Relaxed structures from a DFT study of an ordered monolayer of the amine C10H6F17N (R-NH2 → RNH2*, R = 1H,1H,2H,2H-perfluorodecyl) on bare monoclinic WO3(001)

They can include metastable forms, forms that only their symmetry keeps from distorting, and reference structures, such as a clean host or a free molecule. Many lattices were held, and may come from another functional. Learned potentials proposed many of the starting structures, and made any amorphous part.

A slab (20 C, 34 F, 12 H, 2 N, 48 O and 16 W atoms), relaxed in rev-vdW-DF2 with the first 32 atoms held:
132
Lattice="5.1873 5.2081 0 -5.2289 5.2081 0 0 0 48" pbc="T T F"
O -1.098 1.441 1.007
O -0.805 6.32 1
O -2.29 4.812 2.746
O 2.88 4.854 2.699
W -1.08 6.256 2.661
W 4.048 6.331 2.661
O -4.856 5.127 2.781
O -2.564 7.489 2.782
O 0.109 2.528 3.24
O 0.368 5.108 3.168
O 2.628 7.508 3.171
O 0.051 7.768 3.194
W 1.564 3.659 3.407
W -3.744 3.763 3.408
O 4.067 5.947 4.964
O -1.424 6.228 4.976
O 1.916 3.687 5.095
O -3.694 4.072 5.104
W -1.072 1.102 6.664
O 0.459 2.131 6.727
O -2.209 2.538 6.728
O 0.05 4.708 6.725
W -1.014 6.202 6.665
O 0.395 7.387 6.666
O 2.626 5.152 7.223
O -2.19 7.699 7.233
O -0.018 9.959 7.222
W 1.601 3.622 7.293
W -3.709 3.694 7.293
O -2.533 5.107 7.284
O -0.984 1.367 8.868
O -0.675 6.237 8.857
O 1.186 3.583 9.011
O 1.512 8.442 8.998
O 3.116 4.643 10.522
O -2.031 4.597 10.625
O -4.626 5.113 10.609
W 4.231 6.129 10.586
W -1.041 6.191 10.593
O -2.566 7.253 10.601
O 0.546 5.143 11.135
O 2.681 7.222 11.134
O 0.025 7.739 11.118
O 0.092 2.473 11.214
W 1.574 3.591 11.153
W 1.61 8.742 11.151
O 4.233 5.726 12.731
O -1.361 6.125 12.754
O 2.065 3.555 12.86
O -3.536 3.934 12.879
O 0.601 7.209 14.417
W -0.897 0.923 14.465
O 0.687 1.927 14.499
O -1.964 2.452 14.473
O 0.181 4.542 14.455
W -0.868 6.064 14.465
W -3.522 3.533 15.031
W 1.765 3.466 15.029
O 2.753 5.076 15.027
O -2.384 5.021 15.113
O -1.942 7.607 15.091
O 0.116 9.799 15.059
O 1.269 3.451 16.718
O 1.711 8.228 16.714
N -0.902 1.375 16.762
N -0.342 6.02 16.772
H -1.769 1.921 16.904
H 0.286 5.205 16.88
H -0.123 2.025 16.964
H 0.237 6.852 16.972
H 3.565 4.709 17.371
H -2.065 5.05 17.466
C 4.297 5.452 17.718
H -2.048 6.808 17.729
H 0.062 10.188 17.698
C -1.431 5.896 17.768
C 3.939 5.924 19.131
H 3.02 6.535 19.109
H -0.084 4.899 19.164
C -0.885 5.659 19.184
H -0.445 1.336 19.56
F -2.458 3.929 19.616
F 2.685 3.941 19.551
H -0.468 6.583 19.617
C 3.689 4.754 20.058
C -1.979 5.139 20.097
F -3.052 6.012 20.105
F -0.41 9.169 20.155
F 2.012 5.797 21.337
F -0.511 3.951 21.514
C 3.247 5.216 21.483
C -1.495 4.909 21.565
F 4.129 6.175 21.904
F -0.937 6.08 22
F 2.366 3.098 22.126
F -3.119 3.277 22.14
C 3.174 4.104 22.579
C -2.586 4.449 22.595
F -3.566 5.4 22.637
F -0.791 8.827 22.751
F 1.366 5.071 23.794
C 2.628 4.584 23.97
F -1.112 3.253 24.053
C -2.063 4.234 24.062
F 3.437 5.586 24.425
F -1.497 5.401 24.481
F 1.354 7.935 24.627
F 1.628 2.547 24.7
C 2.576 3.46 25.065
C -3.175 3.824 25.099
F -1.44 8.051 25.121
F -4.062 4.856 25.222
F -2.004 2.245 26.441
C -2.604 3.467 26.524
C 2.248 3.987 26.51
F 1.212 4.874 26.45
F -1.669 4.393 26.886
F 3.352 4.629 26.991
F 0.634 2.359 27.179
F 0.503 7.765 27.26
F -2.446 7.046 27.41
C 1.864 2.844 27.511
C 1.504 8.607 27.656
F -4.201 4.642 27.869
C 1.798 3.27 29.013
F 2.492 6.828 28.955
C 2.033 8.095 29.038
F 0.944 4.305 29.176
F 3.015 3.62 29.48
F -2.162 3.683 29.495
F 1.347 2.217 29.733
F 1.008 8.126 29.919

A slab (20 C, 34 F, 12 H, 2 N, 48 O and 16 W atoms), relaxed in rev-vdW-DF2 with the first 32 atoms held:
132
Lattice="5.1873 5.2081 0 -5.2289 5.2081 0 0 0 48" pbc="T T F"
O -1.098 1.441 1.007
O -0.805 6.32 1
O -2.29 4.812 2.746
O 2.88 4.854 2.699
W -1.08 6.256 2.661
W 4.048 6.331 2.661
O -4.856 5.127 2.781
O -2.564 7.489 2.782
O 0.109 2.528 3.24
O 0.368 5.108 3.168
O 2.628 7.508 3.171
O 0.051 7.768 3.194
W 1.564 3.659 3.407
W -3.744 3.763 3.408
O 4.067 5.947 4.964
O -1.424 6.228 4.976
O 1.916 3.687 5.095
O -3.694 4.072 5.104
W -1.072 1.102 6.664
O 0.459 2.131 6.727
O -2.209 2.538 6.728
O 0.05 4.708 6.725
W -1.014 6.202 6.665
O 0.395 7.387 6.666
O 2.626 5.152 7.223
O -2.19 7.699 7.233
O -0.018 9.959 7.222
W 1.601 3.622 7.293
W -3.709 3.694 7.293
O -2.533 5.107 7.284
O -0.984 1.367 8.868
O -0.675 6.237 8.857
O 1.187 3.583 9.011
O 1.511 8.444 8.998
O 3.114 4.643 10.527
O -2.033 4.597 10.625
O -4.629 5.114 10.613
W 4.228 6.132 10.586
W -1.042 6.188 10.593
O -2.568 7.252 10.603
O 0.545 5.142 11.135
O 2.677 7.222 11.131
O 0.023 7.739 11.119
O 0.088 2.473 11.212
W 1.574 3.59 11.154
W 1.605 8.743 11.152
O 4.224 5.734 12.734
O -1.357 6.124 12.755
O 2.057 3.545 12.863
O -3.537 3.932 12.88
O 0.602 7.208 14.427
O 0.673 1.919 14.519
O -1.971 2.455 14.486
O 0.174 4.535 14.46
W -0.867 6.064 14.468
W 4.264 6.125 14.469
W 1.753 3.449 15.034
W -3.528 3.542 15.042
O 2.739 5.07 15.021
O -2.39 5.027 15.12
O -1.944 7.605 15.089
O 0.106 9.797 15.053
O 1.283 3.447 16.73
O 1.702 8.252 16.728
N -0.891 1.342 16.784
H 0.351 5.232 16.819
N -0.321 6.014 16.754
H 0.008 1.81 16.99
H -1.622 2.052 16.958
H 0.228 6.865 16.961
H -0.582 9.757 17.341
H -1.956 4.937 17.527
H 3.003 5.14 17.635
C 4.068 5.41 17.702
C -1.337 5.8 17.812
H -1.988 6.687 17.861
H 0.145 4.771 19.015
C 4.457 5.745 19.147
C -0.635 5.54 19.15
H 0.363 0.491 19.283
H -1.06 1.551 19.423
H -0.142 6.454 19.52
F -1.342 8.69 19.659
F -2.154 3.836 19.816
C 3.794 4.788 20.116
C -1.575 5.032 20.221
F 2.442 5.075 20.204
F -2.612 5.92 20.432
F 0.12 3.821 21.331
C 4.413 4.839 21.546
F 0.381 9.383 21.486
C -0.83 4.783 21.574
F -0.527 0.944 21.843
F -0.197 5.952 21.901
F 3.023 3.042 22.262
F -2.373 3.192 22.428
C 3.546 4.226 22.697
C -1.693 4.319 22.794
F 2.524 5.089 22.97
F -2.586 5.309 23.09
F -0.066 2.915 23.83
F -0.049 8.102 23.806
C -0.865 9.175 24.015
C -0.86 3.994 24.09
F -0.097 10.277 24.264
F -0.069 5.069 24.375
F -2.645 2.712 25.034
F 2.559 2.726 24.95
C 3.477 3.683 25.28
C -1.735 3.678 25.358
F 2.824 4.833 25.615
F -2.398 4.815 25.715
F -0.402 7.173 26.249
F -0.352 1.961 26.278
C -0.94 8.395 26.531
C -0.906 3.169 26.594
F 0.096 4.064 26.848
F 0.073 9.283 26.766
F -2.8 7.366 27.613
F 2.452 7.284 27.67
C -1.783 8.25 27.842
C -1.739 2.981 27.907
F 2.918 4.25 28.188
F -2.297 4.17 28.274
F -0.323 1.281 28.876
F -0.453 6.508 28.854
C -0.918 2.464 29.138
C -0.982 7.728 29.083
F 0.011 8.584 29.41
F 0.026 3.362 29.496
F -1.839 7.639 30.126
F -1.773 2.298 30.172

A slab (20 C, 34 F, 12 H, 2 N, 48 O and 16 W atoms), relaxed in rev-vdW-DF2 with the first 32 atoms held:
132
Lattice="5.1873 5.2081 0 -5.2289 5.2081 0 0 0 48" pbc="T T F"
O -1.098 1.441 1.007
O -0.805 6.32 1
O -2.29 4.812 2.746
O 2.88 4.854 2.699
W -1.08 6.256 2.661
W 4.048 6.331 2.661
O -4.856 5.127 2.781
O -2.564 7.489 2.782
O 0.109 2.528 3.24
O 0.368 5.108 3.168
O 2.628 7.508 3.171
O 0.051 7.768 3.194
W 1.564 3.659 3.407
W -3.744 3.763 3.408
O 4.067 5.947 4.964
O -1.424 6.228 4.976
O 1.916 3.687 5.095
O -3.694 4.072 5.104
W -1.072 1.102 6.664
O 0.459 2.131 6.727
O -2.209 2.538 6.728
O 0.05 4.708 6.725
W -1.014 6.202 6.665
O 0.395 7.387 6.666
O 2.626 5.152 7.223
O -2.19 7.699 7.233
O -0.018 9.959 7.222
W 1.601 3.622 7.293
W -3.709 3.694 7.293
O -2.533 5.107 7.284
O -0.984 1.367 8.868
O -0.675 6.237 8.857
O 1.232 3.538 9.017
O 1.5 8.451 9.001
O -2.019 4.588 10.602
O 3.16 4.633 10.554
O -4.612 5.132 10.645
W -0.965 6.123 10.601
W 4.227 6.155 10.593
O -2.519 7.232 10.766
O 0.611 5.148 11.004
O 2.687 7.228 11.118
O 0.102 2.489 11.212
W 1.63 3.549 11.167
O 0.041 7.732 11.15
W 1.594 8.757 11.161
O 4.236 5.768 12.772
O -1.156 5.912 12.769
O 1.93 3.708 12.903
O -3.494 3.925 12.892
O 0.077 2.509 14.496
W -1.013 6.174 14.518
W 4.189 6.175 14.503
O 2.641 7.218 14.535
O 0.035 7.73 14.5
O -2.578 7.188 14.74
O 0.547 5.126 14.912
W 1.618 3.562 15.094
O -2.022 4.611 15.12
O 3.167 4.637 15.141
O -4.674 5.13 15.061
W 1.587 8.791 15.065
N -1.038 1.47 16.802
O 1.418 3.239 16.807
N -0.979 6.641 16.829
O 1.483 8.339 16.762
H -0.378 2.261 16.889
H -0.311 7.427 16.904
H 3.214 7.056 17.021
H -1.908 7.025 17.059
H -4.944 5.192 17.477
H 0.356 5.172 17.516
H 3.756 4.884 17.835
C -0.588 5.631 17.837
C 4.536 5.661 17.809
H -1.358 4.843 17.859
H 0.179 1.996 19.086
H 0.215 7.186 19.119
C -0.465 1.105 19.182
C -0.425 6.291 19.209
H -1.431 1.432 19.601
H -1.398 6.613 19.614
F -3.783 4.993 19.706
F 1.484 4.979 19.754
C -5.027 5.388 20.178
C 0.234 5.371 20.214
F -0.508 4.217 20.384
F -0.581 9.441 20.351
F 1.281 1.905 21.372
F 1.298 7.102 21.414
C 0.402 0.866 21.567
C 0.42 6.061 21.601
F -0.809 1.381 21.938
F -0.796 6.574 21.959
F -3.146 4.561 22.307
F 2.086 4.536 22.356
C -4.284 5.183 22.735
C 0.949 5.168 22.774
F -0.039 9.446 23.028
F -0.003 4.232 23.06
F 2.379 6.744 23.845
F -2.858 6.768 23.798
C -3.949 5.988 24.047
C 1.278 5.975 24.084
F 0.219 1.585 24.347
F 0.222 6.792 24.369
F -2.703 4.163 24.949
F 2.497 4.139 24.999
C -3.645 5.087 25.301
C 1.56 5.073 25.341
F 0.403 4.439 25.685
F 0.394 9.649 25.656
F -1.911 6.446 26.226
F 3.3 6.413 26.287
C -3.114 5.886 26.546
C 2.086 5.868 26.591
F 1.223 1.673 26.835
F 1.202 6.874 26.864
F -2.002 4.037 27.569
F 3.167 4.009 27.629
C -2.906 5.025 27.839
C 2.268 5.005 27.886
F 1.075 4.448 28.241
F -4.089 4.458 28.212
F -1.192 6.423 28.811
F 3.995 6.356 28.895
C -2.371 5.821 29.078
C 2.791 5.794 29.134
F -3.263 6.756 29.471
F 1.919 6.761 29.495
F -2.186 4.943 30.091
F 2.916 4.919 30.158

A slab (10 C, 17 F, 6 H, 1 N, 48 O and 16 W atoms), relaxed in rev-vdW-DF2 with the first 32 atoms held:
98
Lattice="5.1873 5.2081 0 -5.2289 5.2081 0 0 0 48" pbc="T T F"
O -1.098 1.441 1.007
O -0.805 6.32 1
O -2.29 4.812 2.746
O 2.88 4.854 2.699
W -1.08 6.256 2.661
W 4.048 6.331 2.661
O -4.856 5.127 2.781
O -2.564 7.489 2.782
O 0.109 2.528 3.24
O 0.368 5.108 3.168
O 2.628 7.508 3.171
O 0.051 7.768 3.194
W 1.564 3.659 3.407
W -3.744 3.763 3.408
O 4.067 5.947 4.964
O -1.424 6.228 4.976
O 1.916 3.687 5.095
O -3.694 4.072 5.104
W -1.072 1.102 6.664
O 0.459 2.131 6.727
O -2.209 2.538 6.728
O 0.05 4.708 6.725
W -1.014 6.202 6.665
O 0.395 7.387 6.666
O 2.626 5.152 7.223
O -2.19 7.699 7.233
O -0.018 9.959 7.222
W 1.601 3.622 7.293
W -3.709 3.694 7.293
O -2.533 5.107 7.284
O -0.984 1.367 8.868
O -0.675 6.237 8.857
O 1.186 3.594 9.011
O 1.508 8.453 9.001
O -2.046 4.614 10.636
O 3.104 4.658 10.55
O -4.636 5.115 10.642
W 4.229 6.145 10.593
W -1.055 6.2 10.579
O -2.571 7.274 10.607
O 0.52 5.157 11.144
O 2.678 7.227 11.132
O 0.017 7.74 11.131
O 0.083 2.48 11.213
W 1.563 3.613 11.17
W 1.599 8.743 11.176
O -1.43 6.154 12.744
O 4.234 5.729 12.77
O 2.003 3.583 12.884
O -3.516 3.896 12.906
W -1.004 6.169 14.44
O 0.641 1.959 14.545
O -1.967 2.401 14.55
W 4.34 6.025 14.525
O 0.113 4.625 14.592
O 0.537 7.199 14.558
W -3.422 3.455 15.118
W 1.62 3.548 15.099
O 2.755 5.053 15.083
O -2.016 7.619 15.091
O 0.163 9.771 15.06
O -2.364 5.03 15.202
N -0.868 1.305 16.831
O 1.235 3.439 16.789
O 1.779 8.23 16.792
H -0.35 2.195 16.929
H -0.894 8.906 16.948
H 3.345 6.741 17.082
H -4.464 5.433 17.613
F -0.501 6.661 17.66
C -0.297 0.381 17.852
C 4.144 4.254 17.874
H 3.055 4.41 17.951
H -0.35 0.864 18.839
F -1.204 4.226 18.92
F -2.33 6.891 18.888
C -0.975 7.081 18.885
C -0.689 8.611 19.063
F 0.653 8.734 19.364
F 1.002 5.975 19.638
C -0.309 6.173 19.981
F 0.853 3.242 20.177
C -0.982 4.77 20.156
F -1.39 9.025 20.183
F -1.763 2.092 20.678
F -2.18 4.937 20.785
C -0.102 3.772 20.998
F 0.436 0.706 21.09
F -0.361 6.817 21.181
C -0.917 2.593 21.632
F 0.509 4.458 22.005
C -0.016 1.423 22.158
F 3.24 5.278 22.617
F -1.657 3.072 22.672
F 1.059 1.936 22.824
C 4.44 5.639 23.124
F -0.026 9.743 23.273
F -0.934 0.994 24.336

A slab (10 C, 17 F, 6 H, 1 N, 48 O and 16 W atoms), relaxed in rev-vdW-DF2 with the first 32 atoms held:
98
Lattice="5.1873 5.2081 0 -5.2289 5.2081 0 0 0 48" pbc="T T F"
O -1.098 1.441 1.007
O -0.805 6.32 1
O -2.29 4.812 2.746
O 2.88 4.854 2.699
W -1.08 6.256 2.661
W 4.048 6.331 2.661
O -4.856 5.127 2.781
O -2.564 7.489 2.782
O 0.109 2.528 3.24
O 0.368 5.108 3.168
O 2.628 7.508 3.171
O 0.051 7.768 3.194
W 1.564 3.659 3.407
W -3.744 3.763 3.408
O 4.067 5.947 4.964
O -1.424 6.228 4.976
O 1.916 3.687 5.095
O -3.694 4.072 5.104
W -1.072 1.102 6.664
O 0.459 2.131 6.727
O -2.209 2.538 6.728
O 0.05 4.708 6.725
W -1.014 6.202 6.665
O 0.395 7.387 6.666
O 2.626 5.152 7.223
O -2.19 7.699 7.233
O -0.018 9.959 7.222
W 1.601 3.622 7.293
W -3.709 3.694 7.293
O -2.533 5.107 7.284
O -0.984 1.367 8.868
O -0.675 6.237 8.857
O 1.185 3.593 9.011
O 1.507 8.453 9.001
O -2.049 4.614 10.636
O 3.103 4.657 10.55
O -4.638 5.114 10.644
W 4.226 6.144 10.593
W -1.056 6.2 10.578
O -2.572 7.273 10.609
O 0.517 5.156 11.145
O 2.676 7.226 11.131
O 0.015 7.739 11.131
O 0.081 2.479 11.213
W 1.561 3.612 11.171
W 1.598 8.743 11.177
O -1.43 6.154 12.746
O 4.23 5.729 12.772
O 2 3.582 12.884
O -3.517 3.893 12.908
W -1.005 6.167 14.443
O 0.639 1.957 14.547
W 4.338 6.023 14.527
O -1.969 2.399 14.554
O 0.111 4.623 14.593
O 0.535 7.197 14.562
W -3.424 3.453 15.12
W 1.618 3.545 15.104
O 2.753 5.051 15.086
O -2.019 7.617 15.093
O 0.161 9.769 15.061
O -2.366 5.028 15.204
N -0.868 1.3 16.833
O 1.231 3.437 16.793
O 1.776 8.231 16.795
H -0.349 2.189 16.933
H -0.896 8.9 16.943
H 3.346 6.737 17.087
H -4.464 5.423 17.61
F -0.489 6.654 17.651
C -0.297 0.372 17.852
C 4.143 4.246 17.87
H 3.054 4.404 17.947
H -0.346 0.852 18.84
F -1.196 4.213 18.893
F -2.332 6.878 18.859
C -0.977 7.069 18.872
C -0.695 8.599 19.058
F 0.646 8.723 19.369
F 0.994 5.961 19.642
C -0.321 6.159 19.972
C -0.996 4.755 20.134
F 0.841 3.229 20.187
F -1.403 9.008 20.176
F -1.778 2.073 20.634
F -2.204 4.922 20.743
C -0.131 3.756 20.99
F 0.414 0.692 21.106
F -0.385 6.799 21.173
C -0.957 2.578 21.607
F 0.459 4.442 22.01
C -0.067 1.411 22.159
F -1.722 3.057 22.629
F 3.175 5.274 22.581
F 0.989 1.93 22.851
C 4.365 5.632 23.111
F -0.107 9.734 23.279
F 4.156 6.199 24.318

A slab (10 C, 17 F, 6 H, 1 N, 48 O and 16 W atoms), relaxed in rev-vdW-DF2 with the first 32 atoms held:
98
Lattice="5.1873 5.2081 0 -5.2289 5.2081 0 0 0 48" pbc="T T F"
O -1.098 1.441 1.007
O -0.805 6.32 1
O -2.29 4.812 2.746
O 2.88 4.854 2.699
W -1.08 6.256 2.661
W 4.048 6.331 2.661
O -4.856 5.127 2.781
O -2.564 7.489 2.782
O 0.109 2.528 3.24
O 0.368 5.108 3.168
O 2.628 7.508 3.171
O 0.051 7.768 3.194
W 1.564 3.659 3.407
W -3.744 3.763 3.408
O 4.067 5.947 4.964
O -1.424 6.228 4.976
O 1.916 3.687 5.095
O -3.694 4.072 5.104
W -1.072 1.102 6.664
O 0.459 2.131 6.727
O -2.209 2.538 6.728
O 0.05 4.708 6.725
W -1.014 6.202 6.665
O 0.395 7.387 6.666
O 2.626 5.152 7.223
O -2.19 7.699 7.233
O -0.018 9.959 7.222
W 1.601 3.622 7.293
W -3.709 3.694 7.293
O -2.533 5.107 7.284
O -0.984 1.367 8.868
O -0.675 6.237 8.857
O 1.188 3.593 9.011
O 1.508 8.453 9.001
O -2.047 4.614 10.637
O 3.105 4.658 10.554
O -4.637 5.115 10.643
W 4.227 6.146 10.593
W -1.054 6.199 10.579
O -2.57 7.273 10.611
O 0.519 5.156 11.143
O 2.677 7.226 11.131
O 0.016 7.739 11.13
O 0.081 2.48 11.213
W 1.564 3.611 11.173
W 1.598 8.744 11.178
O -1.425 6.15 12.749
O 4.234 5.732 12.777
O 1.997 3.583 12.887
O -3.517 3.894 12.907
W -1.004 6.168 14.446
W 4.34 6.024 14.532
O 0.642 1.956 14.559
O -1.967 2.4 14.558
O 0.111 4.622 14.609
O 0.538 7.196 14.565
W -3.422 3.454 15.125
W 1.619 3.547 15.114
O 2.754 5.051 15.09
O -2.016 7.618 15.095
O 0.161 9.768 15.067
O -2.367 5.03 15.206
N -0.873 1.306 16.842
O 1.245 3.436 16.805
O 1.78 8.233 16.8
H -0.365 2.2 16.939
H -0.889 8.914 16.969
H 3.337 6.734 17.091
H -4.462 5.45 17.631
F -0.491 6.672 17.666
C -0.297 0.391 17.869
C 4.155 4.259 17.898
H 3.066 4.405 17.989
H -0.353 0.879 18.854
F -2.285 6.883 18.945
C -0.932 7.085 18.905
F -1.181 4.239 18.953
C -0.654 8.617 19.081
F 0.692 8.75 19.363
F 1.071 5.977 19.584
C -0.226 6.179 19.977
F 0.909 3.223 20.108
C -0.9 4.779 20.179
F -1.34 9.025 20.213
F -1.683 2.112 20.757
F -2.067 4.956 20.861
C 0.01 3.773 20.978
F 0.526 0.708 21.084
F -0.229 6.824 21.177
C -0.786 2.613 21.664
F 0.688 4.456 21.944
C 0.124 1.438 22.162
F -1.471 3.112 22.733
F 3.389 5.314 22.71
F 1.23 1.947 22.78
C 4.611 5.671 23.166
F 0.142 9.77 23.297
F -0.712 1.039 24.379
